Relaxed structures from a DFT study of Al(OiPr)3 adsorbed on α-cristobalite SiO2(101) with 4.9 single silanols per nm²

They can include metastable forms and reference structures, such as a clean host or a free molecule. Learned potentials proposed many of the starting structures, and made any amorphous part.

A slab (AlC9H37O67Si32), relaxed in r2SCAN+rVV10 with the first 40 atoms held:
146
Lattice="12.8567 0 0 -2.0524 12.6918 0 0 0 32" pbc="T T F"
H 7.08 2.814 5
H 3.353 5.987 5
H -0.375 9.16 5
H 8.755 12.333 5
H 1.73 0.184 5.474
H 10.859 3.357 5.474
H 7.132 6.53 5.474
H 3.405 9.703 5.474
O 5.86 1.102 6.332
O 2.133 4.275 6.332
O 11.262 7.448 6.332
O 7.535 10.621 6.332
Si 6.589 2.542 6.355
Si 2.862 5.715 6.355
Si -0.866 8.888 6.355
Si 8.264 12.061 6.355
Si 2.254 0.294 6.843
O 9.267 0.518 6.773
Si 11.383 3.467 6.843
O 5.539 3.691 6.773
Si 7.656 6.64 6.843
O 1.812 6.864 6.773
Si 3.929 9.813 6.843
O 10.941 10.037 6.773
O 0 2.816 6.898
O 9.129 5.989 6.898
O 5.402 9.162 6.898
O 1.675 12.335 6.898
Si 5.232 0.017 7.345
O 2.383 1.84 7.29
Si 1.505 3.19 7.345
O 11.512 5.013 7.29
Si 10.634 6.363 7.345
O 7.785 8.186 7.29
Si 6.907 9.536 7.345
O 4.058 11.358 7.29
O 7.806 2.577 7.414
O 4.078 5.75 7.414
O 0.351 8.923 7.414
O 9.48 12.096 7.414
Si 10.773 11.235 7.849
Si 9.108 1.72 7.852
O 10.408 2.676 7.865
Si 5.379 4.894 7.855
O 6.682 5.848 7.863
Si 1.649 8.066 7.856
O 2.955 9.018 7.863
O -0.776 12.186 7.866
O 5.24 0.646 8.828
O 1.539 3.804 8.839
O 10.667 7.008 8.821
O 6.941 10.186 8.82
O 10.501 10.644 9.324
O 8.935 1.149 9.359
O 5.199 4.349 9.367
O 1.458 7.504 9.359
O 9.262 5.288 10.212
O 5.517 8.466 10.196
Si 4.569 0.392 10.273
O 0.122 2.118 10.27
Si 0.902 3.539 10.297
Si 10.014 6.723 10.261
Si 6.292 9.885 10.256
O 1.747 11.666 10.258
O 3.591 1.615 10.632
O -0.122 4.744 10.637
O 8.964 7.897 10.619
O 5.241 11.062 10.623
Si 11.058 10.797 10.835
Si 9.438 1.339 10.889
Si 5.68 4.536 10.903
Si 1.936 7.709 10.895
O -0.332 10.145 10.915
O 10.902 0.727 11.136
O 7.164 3.941 11.124
O 3.417 7.1 11.111
O -1.651 12.353 11.239
O 9.516 2.892 11.311
O 5.784 6.096 11.331
O 2.051 9.263 11.309
O 5.784 0.412 11.355
Si 12.464 1.056 11.389
O 2.049 3.553 11.438
Si 8.713 4.291 11.373
O 11.177 6.746 11.384
Si 4.956 7.478 11.361
O 7.445 9.912 11.386
Si 1.153 10.617 11.363
Si 5.048 12.26 11.676
O 8.386 0.515 11.82
Si 3.387 2.714 11.815
O 4.654 3.729 11.847
Si -0.359 5.89 11.758
O 0.908 6.89 11.841
Si 8.757 9.034 11.756
O 10.039 10.013 11.826
O 8.945 5.019 12.816
O 5.15 8.266 12.787
O 1.147 11.315 12.796
O -0.157 1.689 12.868
H 4.747 10.517 13.084
O 4.766 11.492 13.144
H 0.732 1.583 13.234
O 3.12 2.024 13.244
H 9.848 4.967 13.162
O -0.727 5.204 13.19
H 6.039 8.214 13.168
O 8.396 8.325 13.178
H 8.712 7.424 13.306
H 7.232 2.403 13.394
H -0.276 4.385 13.42
H 1.754 11.046 13.551
H 3.833 1.48 13.661
H 7.137 11.117 14.232
H 1.052 8.749 14.409
O 5.317 0.917 14.481
C 7.211 2.436 14.484
H 5.141 2.941 14.57
O 2.754 10.778 14.721
H 7.557 3.423 14.797
H 2.669 8.164 14.834
Al 3.94 12.044 14.787
H 7.904 1.686 14.877
C 5.803 2.172 14.985
C 1.777 8.659 15.223
H 5.469 9.385 15.234
C 7.408 11.42 15.247
H 7.641 12.486 15.233
H 0.187 10.921 15.469
H 8.31 10.872 15.527
C 2.128 10.032 15.767
H 1.34 8.031 16.002
O 5.16 11.96 15.965
C 5.884 9.662 16.209
C 6.274 11.133 16.224
C 0.91 10.784 16.276
H 6.75 9.024 16.401
C 5.703 2.21 16.5
H 2.85 9.921 16.586
H 1.195 11.77 16.65
H 4.677 2.011 16.816
H 6.362 1.46 16.942
H 5.991 3.193 16.878
H 5.126 9.454 16.965
H 0.427 10.236 17.087
H 6.626 11.383 17.234

A slab (AlC9H37O67Si32), relaxed in r2SCAN+rVV10 with the first 40 atoms held:
146
Lattice="12.8567 0 0 -2.0524 12.6918 0 0 0 32" pbc="T T F"
H 7.08 2.814 5
H 3.353 5.987 5
H -0.375 9.16 5
H 8.755 12.333 5
H 1.73 0.184 5.474
H 10.859 3.357 5.474
H 7.132 6.53 5.474
H 3.405 9.703 5.474
O 5.86 1.102 6.332
O 2.133 4.275 6.332
O 11.262 7.448 6.332
O 7.535 10.621 6.332
Si 6.589 2.542 6.355
Si 2.862 5.715 6.355
Si -0.866 8.888 6.355
Si 8.264 12.061 6.355
Si 2.254 0.294 6.843
O 9.267 0.518 6.773
Si 11.383 3.467 6.843
O 5.539 3.691 6.773
Si 7.656 6.64 6.843
O 1.812 6.864 6.773
Si 3.929 9.813 6.843
O 10.941 10.037 6.773
O 0 2.816 6.898
O 9.129 5.989 6.898
O 5.402 9.162 6.898
O 1.675 12.335 6.898
Si 5.232 0.017 7.345
O 2.383 1.84 7.29
Si 1.505 3.19 7.345
O 11.512 5.013 7.29
Si 10.634 6.363 7.345
O 7.785 8.186 7.29
Si 6.907 9.536 7.345
O 4.058 11.358 7.29
O 7.806 2.577 7.414
O 4.078 5.75 7.414
O 0.351 8.923 7.414
O 9.48 12.096 7.414
Si 10.773 11.235 7.848
Si 9.108 1.72 7.851
O 10.408 2.676 7.865
Si 5.379 4.894 7.856
O 6.682 5.848 7.863
Si 1.649 8.066 7.856
O 2.955 9.018 7.863
O -0.776 12.185 7.866
O 5.245 0.643 8.83
O 1.539 3.808 8.837
O 10.671 7.005 8.821
O 6.935 10.182 8.824
O 10.494 10.644 9.321
O 8.938 1.151 9.358
O 5.2 4.349 9.367
O 1.458 7.502 9.358
O 9.255 5.289 10.208
O 5.518 8.464 10.209
Si 4.575 0.385 10.275
O 0.128 2.113 10.26
Si 0.902 3.537 10.293
Si 10.014 6.72 10.259
Si 6.295 9.881 10.265
O 1.752 11.659 10.253
O 3.595 1.608 10.633
O -0.128 4.737 10.636
O 8.966 7.896 10.611
O 5.249 11.059 10.647
Si 11.058 10.794 10.829
Si 9.443 1.344 10.886
Si 5.679 4.532 10.905
Si 1.934 7.705 10.895
O -0.332 10.14 10.895
O 10.907 0.731 11.135
O 7.162 3.935 11.127
O 3.414 7.096 11.113
O -1.65 12.349 11.236
O 9.523 2.898 11.307
O 5.782 6.09 11.337
O 2.046 9.258 11.31
O 5.784 0.4 11.364
Si 12.471 1.054 11.383
O 2.05 3.553 11.43
Si 8.711 4.292 11.371
O 11.173 6.739 11.385
Si 4.953 7.473 11.37
O 7.451 9.905 11.392
Si 1.149 10.613 11.354
Si 5.057 12.264 11.691
O 8.39 0.528 11.819
Si 3.384 2.709 11.812
O 4.652 3.723 11.848
Si -0.362 5.883 11.757
O 0.904 6.883 11.837
Si 8.765 9.026 11.755
O 10.045 10.009 11.824
O 8.942 5.019 12.815
O 5.135 8.253 12.8
O 1.124 11.314 12.786
O -0.144 1.693 12.86
H 4.802 10.542 13.126
H 0.749 1.593 13.219
O 3.103 2.022 13.238
H 9.844 4.965 13.162
O -0.725 5.195 13.189
H 6.016 8.206 13.196
O 8.418 8.31 13.175
O 4.807 11.517 13.177
H 8.719 7.401 13.287
H -0.284 4.368 13.409
H 7.308 2.336 13.464
H 1.729 11.035 13.539
H 3.812 1.471 13.655
H 0.96 8.795 14.286
H 2.6 8.141 14.425
O 5.289 0.908 14.457
H 5.157 2.938 14.486
C 7.216 2.389 14.55
H 6.684 10.285 14.703
O 2.75 10.745 14.675
Al 3.903 12.039 14.794
H 7.562 3.374 14.867
H 7.866 1.633 15
C 5.772 2.166 14.962
C 1.775 8.586 14.984
H 5.381 9.367 15.503
H 1.417 7.859 15.715
C 2.224 9.864 15.669
C 6.298 9.944 15.666
H 0.298 10.823 15.726
O 5.039 11.985 16.048
H 7.045 9.275 16.099
H 3.031 9.626 16.374
C 1.097 10.551 16.42
C 5.571 2.245 16.465
C 6.017 11.126 16.585
H 4.523 2.073 16.715
H 6.945 11.707 16.687
H 5.854 3.232 16.837
H 1.456 11.46 16.906
H 6.183 1.494 16.969
H 0.683 9.893 17.186
H 4.689 10.053 17.907
C 5.589 10.67 17.971
H 6.375 10.083 18.451
H 5.367 11.534 18.598

A slab (AlC9H37O67Si32), relaxed in r2SCAN+rVV10 with the first 40 atoms held:
146
Lattice="12.8567 0 0 -2.0524 12.6918 0 0 0 32" pbc="T T F"
H 7.08 2.814 5
H 3.353 5.987 5
H -0.375 9.16 5
H 8.755 12.333 5
H 1.73 0.184 5.474
H 10.859 3.357 5.474
H 7.132 6.53 5.474
H 3.405 9.703 5.474
O 5.86 1.102 6.332
O 2.133 4.275 6.332
O 11.262 7.448 6.332
O 7.535 10.621 6.332
Si 6.589 2.542 6.355
Si 2.862 5.715 6.355
Si -0.866 8.888 6.355
Si 8.264 12.061 6.355
Si 2.254 0.294 6.843
O 9.267 0.518 6.773
Si 11.383 3.467 6.843
O 5.539 3.691 6.773
Si 7.656 6.64 6.843
O 1.812 6.864 6.773
Si 3.929 9.813 6.843
O 10.941 10.037 6.773
O 0 2.816 6.898
O 9.129 5.989 6.898
O 5.402 9.162 6.898
O 1.675 12.335 6.898
Si 5.232 0.017 7.345
O 2.383 1.84 7.29
Si 1.505 3.19 7.345
O 11.512 5.013 7.29
Si 10.634 6.363 7.345
O 7.785 8.186 7.29
Si 6.907 9.536 7.345
O 4.058 11.358 7.29
O 7.806 2.577 7.414
O 4.078 5.75 7.414
O 0.351 8.923 7.414
O 9.48 12.096 7.414
Si 10.773 11.235 7.848
Si 9.108 1.719 7.852
O 10.408 2.676 7.865
Si 5.379 4.894 7.855
O 6.682 5.848 7.863
Si 1.65 8.067 7.857
O 2.956 9.018 7.863
O -0.776 12.186 7.866
O 5.243 0.647 8.827
O 1.537 3.802 8.84
O 10.666 7.006 8.822
O 6.944 10.191 8.818
O 10.499 10.641 9.322
O 8.933 1.147 9.358
O 5.2 4.35 9.366
O 1.464 7.513 9.364
O 9.266 5.285 10.217
O 5.525 8.461 10.181
O 1.741 11.662 10.237
Si 4.566 0.386 10.27
O 0.112 2.122 10.272
Si 0.899 3.539 10.297
Si 10.015 6.721 10.263
Si 6.294 9.884 10.251
O 3.591 1.612 10.63
O -0.12 4.749 10.637
O 8.964 7.894 10.621
O 5.238 11.054 10.623
Si 11.057 10.796 10.833
Si 9.431 1.333 10.889
Si 5.679 4.536 10.904
Si 1.937 7.72 10.902
O -0.334 10.145 10.912
O 10.896 0.723 11.141
O 7.162 3.942 11.128
O 3.421 7.12 11.124
O -1.655 12.353 11.232
O 9.509 2.885 11.314
O 5.781 6.096 11.332
O 2.042 9.272 11.329
O 5.776 0.397 11.358
Si 12.459 1.054 11.389
O 2.046 3.55 11.437
Si 8.713 4.288 11.376
O 11.179 6.749 11.385
Si 4.966 7.485 11.357
O 7.446 9.914 11.381
Si 1.149 10.63 11.359
Si 5.039 12.247 11.681
O 8.377 0.506 11.817
Si 3.385 2.711 11.812
O 4.652 3.728 11.845
Si -0.356 5.893 11.758
O 0.911 6.893 11.845
Si 8.756 9.036 11.753
O 10.039 10.013 11.825
O 8.947 5.011 12.821
O 5.186 8.284 12.773
O 1.147 11.37 12.769
O -0.159 1.683 12.87
H 4.858 10.502 13.109
O 4.765 11.473 13.148
H 0.732 1.578 13.23
O 3.12 2.025 13.242
H 9.853 4.966 13.16
O -0.725 5.206 13.19
H 6.073 8.211 13.155
O 8.386 8.332 13.176
H 8.723 7.441 13.322
H 7.279 2.389 13.395
H -0.269 4.39 13.423
H 3.832 1.466 13.641
H 1.667 11.068 13.576
O 5.343 0.896 14.42
H 7.142 12.293 14.367
C 7.239 2.406 14.485
H 5.172 2.918 14.546
H 0.855 8.837 14.459
H 3.302 8.22 14.723
H 7.585 3.385 14.821
O 2.63 10.818 14.762
Al 3.894 12.002 14.777
H 7.929 1.65 14.873
H 7.225 10.603 14.9
C 5.822 2.137 14.956
C 7.333 11.643 15.223
C 0.881 9.329 15.435
H 0.169 10.156 15.423
H 8.369 11.793 15.534
C 3.3 8.698 15.705
C 2.284 9.825 15.733
H 4.3 9.083 15.911
O 5.037 11.721 15.99
H 0.563 8.606 16.188
C 6.374 11.935 16.371
C 5.697 2.151 16.471
H 3.06 7.944 16.459
H 8.55 0.298 16.664
H 2.297 10.295 16.725
H 4.666 1.951 16.767
H 6.34 1.388 16.916
H 5.987 3.125 16.871
H 6.59 10.012 17.314
C 6.678 11.068 17.582
H 7.69 11.249 17.95
H 5.97 11.279 18.384

A slab (AlC9H37O67Si32), relaxed in r2SCAN+rVV10 with the first 40 atoms held:
146
Lattice="12.8567 0 0 -2.0524 12.6918 0 0 0 32" pbc="T T F"
H 7.08 2.814 5
H 3.353 5.987 5
H -0.375 9.16 5
H 8.755 12.333 5
H 1.73 0.184 5.474
H 10.859 3.357 5.474
H 7.132 6.53 5.474
H 3.405 9.703 5.474
O 5.86 1.102 6.332
O 2.133 4.275 6.332
O 11.262 7.448 6.332
O 7.535 10.621 6.332
Si 6.589 2.542 6.355
Si 2.862 5.715 6.355
Si -0.866 8.888 6.355
Si 8.264 12.061 6.355
Si 2.254 0.294 6.843
O 9.267 0.518 6.773
Si 11.383 3.467 6.843
O 5.539 3.691 6.773
Si 7.656 6.64 6.843
O 1.812 6.864 6.773
Si 3.929 9.813 6.843
O 10.941 10.037 6.773
O 0 2.816 6.898
O 9.129 5.989 6.898
O 5.402 9.162 6.898
O 1.675 12.335 6.898
Si 5.232 0.017 7.345
O 2.383 1.84 7.29
Si 1.505 3.19 7.345
O 11.512 5.013 7.29
Si 10.634 6.363 7.345
O 7.785 8.186 7.29
Si 6.907 9.536 7.345
O 4.058 11.358 7.29
O 7.806 2.577 7.414
O 4.078 5.75 7.414
O 0.351 8.923 7.414
O 9.48 12.096 7.414
Si 10.773 11.235 7.849
Si 9.108 1.72 7.851
O 10.408 2.676 7.865
Si 5.379 4.894 7.855
O 6.682 5.848 7.863
Si 1.649 8.066 7.857
O 2.955 9.018 7.863
O -0.776 12.185 7.866
O 5.239 0.641 8.831
O 1.54 3.803 8.84
O 10.667 7.01 8.82
O 6.942 10.188 8.819
O 10.496 10.644 9.323
O 8.934 1.149 9.357
O 5.202 4.351 9.367
O 1.462 7.507 9.362
O 9.26 5.292 10.21
O 5.515 8.471 10.194
Si 4.569 0.389 10.277
O 0.12 2.118 10.269
Si 0.902 3.538 10.297
Si 10.014 6.726 10.26
Si 6.293 9.888 10.254
O 1.745 11.665 10.269
O 3.595 1.618 10.632
O -0.123 4.744 10.634
O 8.965 7.899 10.618
O 5.244 11.067 10.623
Si 11.057 10.796 10.833
Si 9.437 1.341 10.886
Si 5.682 4.542 10.903
Si 1.936 7.712 10.899
O -0.335 10.142 10.906
O 10.9 0.728 11.137
O 7.165 3.945 11.129
O 3.418 7.108 11.119
O -1.653 12.352 11.235
O 9.517 2.895 11.306
O 5.786 6.101 11.33
O 2.045 9.265 11.321
O 5.782 0.408 11.361
Si 12.463 1.054 11.387
O 2.048 3.552 11.438
Si 8.715 4.295 11.371
O 11.177 6.747 11.382
Si 4.959 7.485 11.363
O 7.445 9.915 11.385
Si 1.144 10.617 11.373
Si 5.048 12.261 11.68
O 8.383 0.523 11.819
Si 3.389 2.718 11.814
O 4.653 3.737 11.847
Si -0.359 5.889 11.755
O 0.909 6.886 11.842
Si 8.756 9.037 11.755
O 10.038 10.015 11.826
O 8.953 5.019 12.815
O 5.165 8.274 12.787
O 1.111 11.314 12.804
O -0.158 1.687 12.868
H 4.844 10.52 13.113
H 0.73 1.576 13.234
O 3.13 2.03 13.245
H 9.86 4.973 13.152
O -0.731 5.198 13.185
H 6.051 8.206 13.17
O 8.391 8.329 13.175
O 4.782 11.494 13.151
H 8.72 7.433 13.312
H 7.281 2.426 13.392
H -0.284 4.376 13.41
H 1.712 11.073 13.577
H 3.85 1.487 13.65
H 7.182 12.324 14.329
O 5.361 0.927 14.434
C 7.25 2.446 14.482
H 5.181 2.949 14.559
O 2.687 10.837 14.736
H 7.595 3.427 14.812
Al 3.934 12.039 14.783
H 7.946 1.693 14.865
H 7.252 10.634 14.864
C 5.838 2.171 14.965
H 3.338 8.293 15.024
C 7.378 11.673 15.183
H 1.234 9.565 15.357
H 8.42 11.811 15.479
C 2.18 9.963 15.746
C 3.149 8.815 15.964
O 5.094 11.783 15.985
H 4.097 9.199 16.349
C 6.44 11.979 16.344
C 5.725 2.186 16.48
H 8.633 0.341 16.634
H 2.745 8.099 16.684
H 4.698 1.98 16.785
H 1.219 11.567 16.824
H 6.376 1.426 16.92
H 6.013 3.161 16.878
C 1.902 10.739 17.022
H 6.645 10.055 17.287
H 2.836 11.14 17.427
C 6.75 11.11 17.552
H 1.451 10.094 17.779
H 7.768 11.279 17.906
H 6.056 11.33 18.364

A slab (AlC9H37O67Si32), relaxed in r2SCAN+rVV10 with the first 40 atoms held:
146
Lattice="12.8567 0 0 -2.0524 12.6918 0 0 0 32" pbc="T T F"
H 7.08 2.814 5
H 3.353 5.987 5
H -0.375 9.16 5
H 8.755 12.333 5
H 1.73 0.184 5.474
H 10.859 3.357 5.474
H 7.132 6.53 5.474
H 3.405 9.703 5.474
O 5.86 1.102 6.332
O 2.133 4.275 6.332
O 11.262 7.448 6.332
O 7.535 10.621 6.332
Si 6.589 2.542 6.355
Si 2.862 5.715 6.355
Si -0.866 8.888 6.355
Si 8.264 12.061 6.355
Si 2.254 0.294 6.843
O 9.267 0.518 6.773
Si 11.383 3.467 6.843
O 5.539 3.691 6.773
Si 7.656 6.64 6.843
O 1.812 6.864 6.773
Si 3.929 9.813 6.843
O 10.941 10.037 6.773
O 0 2.816 6.898
O 9.129 5.989 6.898
O 5.402 9.162 6.898
O 1.675 12.335 6.898
Si 5.232 0.017 7.345
O 2.383 1.84 7.29
Si 1.505 3.19 7.345
O 11.512 5.013 7.29
Si 10.634 6.363 7.345
O 7.785 8.186 7.29
Si 6.907 9.536 7.345
O 4.058 11.358 7.29
O 7.806 2.577 7.414
O 4.078 5.75 7.414
O 0.351 8.923 7.414
O 9.48 12.096 7.414
Si 5.367 4.885 7.849
Si 1.655 8.064 7.85
Si 10.785 11.242 7.845
Si 9.105 1.721 7.856
O 10.407 2.677 7.861
O 6.677 5.839 7.87
O 2.952 9.025 7.861
O -0.774 12.199 7.863
O 5.278 0.704 8.798
O 1.546 3.838 8.818
O 10.644 7.022 8.828
O 6.886 10.088 8.863
O 5.098 4.253 9.31
O 1.49 7.473 9.342
O 8.934 1.177 9.37
O 10.625 10.68 9.351
Si 4.602 0.406 10.222
O 0.016 2.223 10.209
Si 0.862 3.602 10.25
O 9.162 5.414 10.233
O 1.863 11.636 10.157
Si 10.008 6.799 10.293
Si 6.292 9.974 10.363
O 3.474 1.517 10.545
O -0.121 4.83 10.586
O 5.416 8.633 10.579
O 5.35 11.262 10.626
O 9.044 8.024 10.72
Si 5.577 4.4 10.844
Si 9.387 1.428 10.907
Si 2.016 7.684 10.861
Si -1.713 10.957 10.858
O 7.093 3.846 10.958
O 3.471 7.089 11.133
O -0.244 10.357 11.12
O 10.85 0.804 11.19
O 2.097 9.256 11.233
O -1.636 12.529 11.207
O 9.515 3.007 11.256
Si 8.589 4.328 11.293
O 5.605 5.922 11.311
Si 1.321 10.656 11.331
O 5.74 0.497 11.36
Si 12.404 1.185 11.367
O 2.014 3.558 11.388
O 11.173 6.749 11.415
O 7.539 10.058 11.405
Si 5.035 7.422 11.623
Si 3.288 2.616 11.719
O 4.614 3.531 11.815
Si -0.328 5.93 11.754
O 0.922 6.95 11.82
Si 8.846 9.207 11.813
O 10.125 10.2 11.848
Si 5.018 12.358 11.773
O 8.315 0.705 11.877
H 7.268 6.827 12.457
O 6.745 7.643 12.463
O -0.189 1.866 12.827
O 8.562 5.053 12.759
O 1.59 11.366 12.779
H 0.729 1.823 13.135
O 2.904 1.869 13.117
H 9.41 5.3 13.144
H 2.522 11.393 13.057
H 3.236 0.969 13.232
H -0.402 4.256 13.238
O -0.566 5.205 13.19
O 4.626 7.952 13.244
O 4.621 11.656 13.172
H 3.115 5.756 13.342
H 2.578 8.211 13.289
O 8.815 8.643 13.368
H 5.238 10.975 13.578
H 7.455 12.256 13.711
H 9.563 8.962 13.881
C 3.339 7.815 13.954
Al 6.288 8.29 14.075
H 8.743 11.166 14.232
H 6.243 4.89 14.284
C 3.097 6.354 14.254
O 6.239 9.994 14.338
C 7.89 11.755 14.575
H 2.113 6.234 14.711
H 3.857 5.982 14.944
H 3.581 9.72 14.954
H 8.235 6.18 15.087
C 3.392 8.674 15.198
C 6.559 4.872 15.329
C 6.867 10.878 15.278
H 8.262 12.52 15.26
O 6.526 7.279 15.41
H 7.183 3.988 15.474
C 7.315 6.14 15.69
H 2.429 8.608 15.706
H 6.067 11.525 15.66
H 4.162 8.32 15.889
H 5.671 4.776 15.959
H 8.288 9.479 16.112
C 7.474 10.127 16.448
H 6.735 9.501 16.947
C 7.703 6.164 17.159
H 7.881 10.838 17.17
H 8.324 5.303 17.414
H 8.255 7.075 17.396
H 6.803 6.139 17.778

The free adsorbate (AlC9H21O3), relaxed in r2SCAN+rVV10:
34
AlC9H21O3
Al -0.494 0.547 0.083
C 0.695 3.254 -1.571
C -0.325 3.334 -0.446
C 0.314 3.747 0.87
O -1.008 2.101 -0.3
H 0.214 2.942 -2.499
H 1.169 4.223 -1.739
H 1.474 2.529 -1.318
H -1.088 4.076 -0.715
H 0.776 4.733 0.789
H -0.437 3.784 1.66
H 1.087 3.027 1.151
C -1.583 -2.647 -1.024
C -1.987 -1.97 0.276
C -3.465 -2.157 0.573
O -1.717 -0.588 0.207
H -0.519 -2.498 -1.225
H -2.151 -2.223 -1.854
H -1.774 -3.721 -0.984
H -1.408 -2.41 1.1
H -3.71 -3.216 0.672
H -3.732 -1.648 1.499
H -4.062 -1.732 -0.236
C 1.523 -1.845 1.389
C 2.127 -0.659 0.655
C 2.859 -1.089 -0.605
O 1.15 0.302 0.324
H 0.849 -2.397 0.729
H 0.959 -1.511 2.263
H 2.302 -2.531 1.727
H 2.844 -0.164 1.324
H 3.675 -1.775 -0.369
H 2.169 -1.596 -1.284
H 3.272 -0.221 -1.12
